Relaxed surfaces of SnTeSc2Pt2 (I-42d)

Miller indices refer to the conventional cell with roughly a = 6.4 Å, c = 12.7 Å. A slab's termination, or an adsorbate's site, needn't be the most stable one. Unless it was free, the lattice is the bulk crystal's, which may come from another functional.

A (101) slab (16 Pt, 16 Sc, 8 Sn and 8 Te atoms), relaxed in r2SCAN with the first 14 atoms held:
48
Lattice="7.8294 0 0 -2.6461 11.6388 0 0 0 26.3076" pbc="T T F"
Pt 0.027 5.218 11.697
Pt 2.619 11.037 11.697
Sc 3.891 1.754 12.413
Te 5.238 4.641 12.441
Sc -1.346 7.573 12.413
Te 0 10.46 12.441
Pt 1.351 1.179 13.154
Pt 3.942 6.999 13.154
Te 6.561 0.565 13.867
Sc 0.078 3.452 13.894
Te 1.323 6.384 13.867
Sc 2.669 9.272 13.894
Pt 5.238 2.898 14.61
Pt 0 8.717 14.61
Pt 3.425 0.014 7.915
Te -1.712 10.828 7.976
Te 3.966 5.156 8.084
Sc 2.67 2.363 8.368
Sc 5.295 7.883 8.434
Pt 0.023 1.795 9.035
Pt 2.636 7.544 9.069
Sn 5.278 1.136 9.46
Sn 0.011 6.91 9.456
Sc 6.541 4.106 9.579
Sc 1.297 9.809 9.671
Pt 3.927 3.421 10.383
Pt -1.353 9.225 10.364
Sc 7.814 0.003 10.927
Sn 1.317 2.94 11.048
Sc 2.571 5.823 10.96
Sn 3.909 8.752 11.054
Sn 2.687 2.33 15.256
Sn 5.263 8.149 15.257
Sc 3.977 5.194 15.367
Sc -1.248 11.017 15.36
Pt 1.309 4.555 15.937
Pt 3.885 10.41 15.931
Sc -0.018 6.918 16.634
Sc 5.28 1.168 16.727
Sn 6.51 4.015 16.838
Sn 1.278 9.895 16.868
Pt 2.666 0.604 17.251
Pt 5.249 6.395 17.259
Sc 1.103 2.79 17.871
Sc 3.939 8.756 17.943
Te 5.177 11.603 18.206
Te 2.716 5.349 18.346
Pt 1.682 7.761 18.405

A (101) slab (16 Pt, 16 Sc, 8 Sn and 8 Te atoms), relaxed in r2SCAN:
48
Lattice="6.3704 0 0 0 14.3044 0 0 0 26.3076" pbc="T T F"
Te 3.417 8.326 7.933
Pt 1.768 10.383 7.88
Te 0.051 1.563 8.129
Sc 0.016 8.638 8.362
Sc 3.28 1.653 8.465
Pt 1.526 6.429 9.026
Pt 4.715 13.714 9.087
Sn 6.337 11.573 9.426
Sn 3.191 4.343 9.472
Sc 6.315 4.296 9.581
Sc 3.202 11.543 9.679
Pt 4.835 9.345 10.343
Pt 1.621 2.206 10.423
Sc 3.165 7.139 10.907
Sc 6.339 0.016 10.978
Sn 6.309 7.149 11.03
Sn 3.109 0.046 11.102
Pt 4.756 5.049 11.681
Pt 1.54 12.224 11.701
Sc 3.17 2.886 12.441
Te 3.139 10.047 12.432
Sc 6.345 10.03 12.376
Te 6.318 2.901 12.485
Pt 1.535 7.899 13.113
Pt 4.72 0.761 13.194
Te 3.133 5.759 13.823
Sc 6.356 5.774 13.867
Sc 3.16 12.935 13.931
Te 6.324 12.918 13.876
Pt 1.571 3.611 14.626
Pt 4.725 10.741 14.607
Sn 6.294 8.614 15.206
Sn 3.124 1.511 15.278
Sc 3.154 8.644 15.33
Sc 6.35 1.521 15.401
Pt 4.806 6.454 15.885
Pt 1.65 13.62 15.965
Sc 0.017 11.422 16.629
Sc 3.13 4.365 16.726
Sn 0.006 4.317 16.836
Sn 3.151 11.392 16.881
Pt 1.53 9.25 17.22
Pt 4.711 2.231 17.282
Sc 0.095 7.008 17.843
Sc 3.201 0.022 17.945
Te 3.237 7.097 18.179
Te 0.231 0.334 18.375
Pt 4.953 12.581 18.428

A (101) slab (8 Pt, 8 Sc, 4 Sn and 4 Te atoms), relaxed in r2SCAN with the first 9 atoms held:
24
Lattice="6.3704 0 0 -3.1852 7.1522 0 0 0 25.5946" pbc="T T F"
Sn 3.185 0.03 11.015
Sc 3.185 7.127 10.987
Pt -1.593 5.055 11.697
Sc 3.185 2.841 12.413
Te 0 2.897 12.441
Pt 4.744 0.754 13.154
Sc 0 5.819 13.894
Te 3.185 5.764 13.867
Pt 1.593 3.606 14.61
Te 0.272 1.187 7.924
Pt -1.385 3.233 7.854
Sc 3.225 1.498 8.348
Pt 1.62 6.498 9.043
Sn 3.207 4.375 9.456
Sc 0.057 4.356 9.664
Pt 1.673 2.179 10.353
Sn 3.142 1.503 15.257
Sc -0.003 1.526 15.364
Pt -1.517 6.479 15.933
Sc 3.163 4.354 16.719
Sn 0.03 4.298 16.846
Pt 4.727 2.192 17.253
Sc 0.194 7.014 17.848
Te -3.121 7.131 18.183

A (112) slab (12 Pt, 12 Sc, 6 Sn and 6 Te atoms), relaxed in r2SCAN with the first 12 atoms held:
36
Lattice="7.8294 0 0 0 9.0091 0 0 0 24.1465" pbc="T T F"
Sc 7.806 4.505 11.134
Sc 3.891 6.757 11.134
Sc 0.078 0 11.205
Sc 3.993 2.252 11.205
Pt 5.238 0.024 12.111
Pt 1.323 2.228 12.111
Pt 5.265 4.48 12.071
Pt 1.351 6.781 12.071
Sn 2.646 0 13.012
Sn 6.561 2.252 13.012
Te 2.646 4.505 13.012
Te 6.561 6.757 13.012
Sc 6.508 2.254 7.608
Sc 2.666 4.503 7.645
Sc 6.581 6.759 7.645
Sc 2.593 9.007 7.608
Pt 3.962 2.268 8.343
Pt 0.048 8.994 8.343
Pt 7.826 4.531 8.405
Pt 3.911 6.731 8.405
Te 1.338 2.264 9.34
Sn 5.244 4.507 9.302
Sn 1.329 6.754 9.302
Te 5.253 8.997 9.34
Sc 5.237 0.057 14.89
Sc 1.322 2.195 14.89
Sc 5.216 4.437 14.902
Sc 1.301 6.825 14.902
Pt 6.594 2.294 15.719
Pt 2.566 4.572 15.748
Pt 6.481 6.689 15.748
Pt 2.679 8.968 15.719
Sn 0.011 4.516 16.501
Sn 3.926 6.745 16.501
Te 3.911 2.28 16.69
Te 7.826 8.981 16.69

A (100) slab (16 Pt, 16 Sc, 8 Sn and 8 Te atoms), relaxed in r2SCAN:
48
Lattice="6.3704 0 0 0 12.8076 0 0 0 27.6408" pbc="T T F"
Pt 1.623 7.876 7.752
Pt 4.567 11.356 8.022
Sn 6.33 9.596 8.827
Te 2.932 0.386 8.872
Sn 3.349 6.248 8.896
Te 0.008 3.196 8.973
Sc 0.032 6.387 9.092
Sc 3.138 9.432 9.11
Sc 3.301 3.366 9.195
Sc 6.334 12.78 9.194
Pt 4.832 7.971 10.593
Pt 1.466 11.166 10.647
Pt 1.685 4.802 10.704
Pt 4.763 1.612 10.766
Sc 3.14 0.043 12.171
Sc 0.019 3.141 12.21
Sc 3.229 6.342 12.196
Te 0.022 6.382 12.248
Te 3.18 9.592 12.206
Sc 6.358 9.641 12.165
Sn 3.19 3.199 12.309
Sn 6.343 12.801 12.275
Pt 1.582 1.584 13.796
Pt 4.78 4.791 13.84
Pt 1.603 7.988 13.845
Pt 4.776 11.195 13.8
Sn 6.366 9.603 15.332
Te 0.005 3.189 15.435
Sn 3.213 6.397 15.366
Sc 3.167 9.545 15.43
Sc 6.327 12.746 15.445
Te 3.163 12.786 15.393
Sc 3.197 3.238 15.476
Sc 0.046 6.447 15.47
Pt 4.793 8.016 16.875
Pt 1.5 11.205 16.936
Pt 4.724 1.567 17.048
Pt 1.719 4.762 16.994
Sc 3.222 6.376 18.446
Sc 6.255 9.769 18.445
Sc 0.047 3.028 18.531
Sc 3.153 12.79 18.549
Te 3.178 9.6 18.668
Sn 6.207 12.652 18.745
Sn 3.226 3.192 18.814
Te 0.254 6.789 18.768
Pt 4.988 4.952 19.619
Pt 1.562 1.473 19.889

A (001) slab (8 Pt, 8 Sc, 4 Sn and 4 Te atoms), relaxed in r2SCAN:
24
Lattice="6.3704 0 0 0 6.3704 0 0 0 27.7076" pbc="T T F"
Pt 4.758 1.59 7.932
Sn 0.126 6.234 8.861
Te 3.046 3.33 8.991
Sc 3.173 6.344 9.116
Sc 0.013 3.19 9.19
Pt 1.548 1.547 10.694
Pt 4.83 4.799 10.694
Sc 0 6.366 12.168
Te 3.191 0.001 12.28
Sn 0.007 3.18 12.276
Sc 3.192 3.178 12.281
Pt 1.599 4.739 13.848
Pt 4.785 1.631 13.86
Sc 0.007 3.192 15.426
Sn 3.192 3.19 15.431
Te 0.006 6.369 15.428
Sc 3.185 0.004 15.54
Pt 1.645 1.572 17.014
Pt 4.734 4.823 17.014
Sc 3.198 3.181 18.518
Sc 6.358 0.026 18.592
Te 6.231 3.041 18.717
Sn 3.312 0.137 18.847
Pt 1.573 4.78 19.775

A (110) slab (12 Pt, 12 Sc, 6 Sn and 6 Te atoms), relaxed in r2SCAN:
36
Lattice="7.8294 0 0 -2.6461 7.3687 0 0 0 26.2097" pbc="T T F"
Sn 2.723 3.637 7.185
Te -2.567 7.321 7.359
Sc 5.195 1.823 7.618
Sc 0.114 5.49 7.578
Pt 2.548 6.407 7.648
Pt 0.088 2.834 7.678
Sc 1.305 1.798 9.696
Pt 3.871 2.741 9.71
Te 6.435 3.714 9.724
Sc 3.822 5.58 9.701
Sn 3.868 0.024 9.759
Pt -1.321 6.446 9.792
Sn 7.796 0.012 11.978
Sc 5.224 1.823 11.981
Pt -0.072 2.756 11.991
Te 2.542 3.705 11.973
Sc -0.102 5.566 12
Pt 2.563 6.483 11.964
Te 3.865 0.021 14.237
Sc 1.221 1.882 14.21
Pt 3.886 2.798 14.246
Sn 6.473 3.696 14.232
Sc 3.901 5.507 14.229
Pt -1.395 6.44 14.219
Pt 0.002 2.762 16.417
Te 7.758 0.03 16.486
Sc 5.145 1.896 16.508
Sn 2.545 3.708 16.451
Sc -0.018 5.482 16.514
Pt 2.547 6.426 16.5
Pt -1.235 6.518 18.532
Sc 1.437 1.806 18.631
Pt 3.871 2.723 18.562
Sc 3.872 5.508 18.592
Te -1.244 3.637 18.851
Sn 1.4 7.321 19.025

A (103) slab (24 Pt, 24 Sc, 12 Sn and 12 Te atoms), relaxed in r2SCAN:
72
Lattice="6.3704 0 0 0 23.006 0 0 0 25.5394" pbc="T T F"
Sn 0.276 12.589 7.579
Pt 4.994 10.519 7.657
Sn 3.239 0.809 7.855
Sc 3.292 12.412 8.054
Sc 0.119 0.799 8.168
Pt 1.545 2.997 8.54
Pt 4.806 14.581 8.465
Te 0.074 16.92 8.61
Te 3.233 5.329 8.686
Sc 6.351 5.257 8.946
Sc 3.202 16.828 8.894
Pt 4.68 19.026 9.349
Pt 1.496 7.441 9.405
Te 3.14 9.677 9.586
Sc 3.102 21.352 9.633
Sc 6.36 9.801 9.668
Te 0.003 21.242 9.659
Pt 1.602 12.019 10.099
Pt 4.777 0.484 10.22
Sc 0 14.171 10.427
Sc 3.169 2.644 10.492
Sn 3.153 14.214 10.541
Sn 6.319 2.667 10.637
Pt 1.632 16.435 10.98
Pt 4.804 4.884 11.058
Sn 3.093 18.676 11.432
Sc 6.335 18.665 11.409
Sc 3.134 7.13 11.45
Sn 6.255 7.134 11.472
Pt 4.728 9.315 11.912
Pt 1.572 20.818 11.973
Sc 3.169 11.58 12.322
Te 6.328 11.567 12.311
Te 3.146 0.05 12.402
Sc 6.366 0.061 12.417
Pt 4.725 13.779 12.728
Pt 1.54 2.263 12.811
Sc 3.181 15.981 13.123
Te 6.331 15.993 13.138
Te 3.142 4.476 13.229
Sc 6.354 4.463 13.217
Pt 1.543 6.727 13.627
Pt 4.758 18.23 13.566
Sn 3.07 8.909 14.068
Sc 6.319 8.913 14.089
Sc 3.15 20.383 14.131
Sn 6.278 20.373 14.108
Pt 1.619 11.159 14.482
Pt 4.817 22.614 14.56
Sn 3.134 13.376 14.902
Sn 6.339 1.829 14.998
Sc 6.354 13.399 15.047
Sc 3.185 1.872 15.112
Pt 1.592 15.559 15.319
Pt 4.787 4.024 15.44
Sc 3.175 6.242 15.871
Sc 6.287 17.696 15.906
Te 3.188 17.807 15.88
Te 6.326 6.366 15.953
Pt 4.681 8.602 16.135
Pt 1.495 20.023 16.191
Sc 3.166 10.786 16.593
Sc 0.016 22.22 16.645
Te 0.047 10.713 16.853
Te 3.259 22.128 16.929
Pt 4.73 13.045 17
Pt 1.621 1.462 17.074
Sc 3.305 15.244 17.371
Sc 0.106 3.631 17.486
Sn 0.054 15.233 17.684
Pt 1.809 5.524 17.883
Sn 3.461 3.454 17.96

A (102) slab (20 Pt, 20 Sc, 10 Sn and 10 Te atoms), relaxed in r2SCAN:
60
Lattice="6.3704 0 0 0 18.0655 0 0 0 24.0198" pbc="T T F"
Sn 3.303 2.265 7.203
Sn 3.263 6.782 7.265
Te 3.248 11.345 7.377
Te 3.266 15.866 7.362
Sc 0.074 2.285 7.538
Sc 0.05 6.819 7.603
Sc 0.012 11.332 7.647
Sc 0.06 15.82 7.617
Pt 1.592 0.098 7.682
Pt 1.677 4.503 7.651
Pt 1.563 9.011 7.658
Pt 1.534 13.601 7.677
Pt 4.732 2.275 9.744
Sc 3.154 4.483 9.693
Pt 4.773 6.826 9.731
Sc 3.16 9.012 9.662
Te 6.303 0.029 9.771
Sc 3.151 0.063 9.777
Te 6.326 4.541 9.761
Sn 6.314 9.059 9.767
Pt 4.809 11.327 9.784
Sc 3.167 13.635 9.752
Sn 6.298 13.579 9.791
Pt 4.788 15.814 9.8
Pt 1.581 0.035 12.01
Sn 3.161 2.287 12.006
Sc 6.354 2.332 12.021
Te 3.145 6.809 12.016
Sc 6.35 6.847 12.027
Pt 1.523 9.068 12.01
Te 3.145 11.327 12.004
Sc 6.35 11.29 11.993
Pt 1.565 13.613 11.97
Sn 3.161 15.849 12.013
Sc 6.354 15.805 11.999
Pt 1.565 4.523 12.05
Sc 3.151 0.008 14.243
Te 6.303 0.042 14.249
Pt 4.788 2.323 14.22
Sn 6.298 4.557 14.229
Pt 4.809 6.809 14.236
Sc 3.167 4.502 14.268
Sn 6.314 9.077 14.253
Pt 4.773 11.31 14.289
Te 6.326 13.596 14.259
Sc 3.154 13.653 14.327
Pt 4.732 15.862 14.276
Sc 3.16 9.125 14.358
Pt 1.534 4.535 16.343
Pt 1.592 18.038 16.338
Sc 0.06 2.317 16.403
Sc 0.012 6.804 16.373
Pt 1.563 9.126 16.361
Sc 0.05 11.318 16.417
Pt 1.677 13.634 16.369
Sc 0.074 15.852 16.482
Te 3.248 6.792 16.643
Te 3.266 2.27 16.658
Sn 3.263 11.354 16.755
Sn 3.303 15.872 16.817

A (213) slab (20 Pt, 20 Sc, 10 Sn and 10 Te atoms), relaxed in r2SCAN with the first 23 atoms held:
60
Lattice="7.8294 0 0 2.5917 14.0069 0 0 0 27.3068" pbc="T T F"
Sc 3.891 13.766 11.528
Sn 2.646 6.754 11.563
Pt 5.265 11.324 11.834
Sc 5.316 1.914 12.189
Sn 6.561 8.927 12.155
Pt 9.18 13.543 12.439
Te 2.646 11.1 12.748
Sc 1.401 4.087 12.782
Pt 2.646 1.699 13.069
Sc 5.214 6.278 13.306
Te 6.561 13.273 13.34
Pt 6.561 3.825 13.649
Sn 7.884 1.439 13.932
Sc 9.129 8.451 13.898
Pt 2.674 6.009 14.203
Sn 3.969 3.612 14.525
Sc 5.316 10.606 14.559
Pt 6.588 8.228 14.808
Te 7.884 5.785 15.117
Sc 9.23 12.779 15.152
Pt 2.646 10.391 15.439
Sc 2.623 0.963 15.675
Te 3.969 7.957 15.71
Sc 2.701 12.347 7.961
Sc 3.931 0.697 8.282
Pt 7.856 12.392 8.506
Te 9.188 9.79 8.575
Sc 7.817 2.901 8.72
Pt 1.298 0.457 8.927
Sn 5.266 11.964 9.114
Sc 3.899 5.085 9.294
Pt 5.268 2.696 9.438
Sn 6.561 0.313 9.794
Sc 7.909 7.26 9.822
Pt 1.348 4.903 10.012
Sc 3.989 9.394 10.314
Te 2.634 2.44 10.396
Pt 5.236 7.05 10.667
Sc 7.811 11.556 10.945
Te 6.576 4.624 10.987
Pt 9.157 9.126 11.339
Pt 6.54 12.484 15.963
Sc 6.56 3.085 16.33
Sn 7.922 10.125 16.265
Pt 7.9 0.708 16.517
Sc 2.658 5.226 16.945
Sn 3.93 12.378 16.869
Pt 3.996 2.925 17.134
Te 5.242 0.42 17.551
Sc 6.565 7.516 17.566
Pt 7.829 5.155 17.762
Te 1.325 2.664 18.059
Sc 2.682 9.658 18.057
Pt 3.941 7.172 18.329
Sn 5.276 4.849 18.488
Sc 6.574 11.766 18.478
Pt 7.888 9.35 18.827
Sn 1.382 7.044 19.102
Pt 4.198 11.371 19.279
Te 5.356 9.09 20.001

A (111) slab (20 Pt, 20 Sc, 10 Sn and 10 Te atoms), relaxed in r2SCAN with the first 20 atoms held:
60
Lattice="9.0091 0 0 -4.5046 13.5767 0 0 0 25.544" pbc="T T F"
Pt -0.024 6.796 11.211
Pt 4.529 6.812 11.166
Sc 4.505 1.468 11.699
Sc 0 1.584 11.74
Sn -2.252 8.314 11.72
Te 2.252 8.314 11.72
Pt 2.228 3.044 12.228
Pt 6.781 3.028 12.274
Sn 0 4.546 12.782
Te 4.505 4.546 12.782
Sc -2.252 11.277 12.762
Sc 2.252 11.393 12.803
Pt 4.48 12.837 13.336
Pt 0.024 12.853 13.291
Te 2.252 0.779 13.845
Sn 6.757 0.779 13.845
Sc 0 7.509 13.824
Sc 4.505 7.625 13.865
Pt -2.276 9.085 14.353
Pt 2.276 9.069 14.399
Sc 0.002 3.114 7.833
Sc 4.476 3.166 7.756
Pt 2.3 4.511 8.203
Pt 6.67 4.557 8.249
Sn 4.473 6.249 8.304
Te -0.006 6.192 8.426
Sc 2.251 12.797 8.645
Sc -2.237 12.896 8.647
Pt 0.023 0.768 9.002
Pt 4.488 0.734 9.062
Sn 2.261 2.22 9.626
Te 6.752 2.232 9.621
Sc 4.529 8.991 9.567
Sc -0.023 9.095 9.608
Pt -2.214 10.535 10.128
Pt 2.219 10.547 10.074
Sn -0.001 12.055 10.623
Sc 2.237 5.261 10.654
Sc 6.767 5.367 10.695
Te 4.515 12.054 10.65
Te -0.012 10.527 14.843
Sn 4.522 10.588 14.85
Sc 2.193 3.843 14.991
Sc 6.812 3.816 14.954
Pt 4.436 5.284 15.414
Pt 0.046 5.353 15.391
Sc 4.565 0.034 16.018
Sc 8.945 0.053 15.991
Sn 2.26 6.811 16.03
Te 6.721 6.85 16.063
Pt 6.714 1.596 16.409
Pt 2.327 1.445 16.487
Sn 4.491 3.001 16.849
Sc 2.264 9.914 16.879
Sc -2.323 9.821 16.985
Te 0.022 3.003 17.072
Pt -0.103 11.356 17.361
Pt 4.528 11.375 17.389
Sn -2.281 12.753 17.995
Te 2.211 12.712 18.179
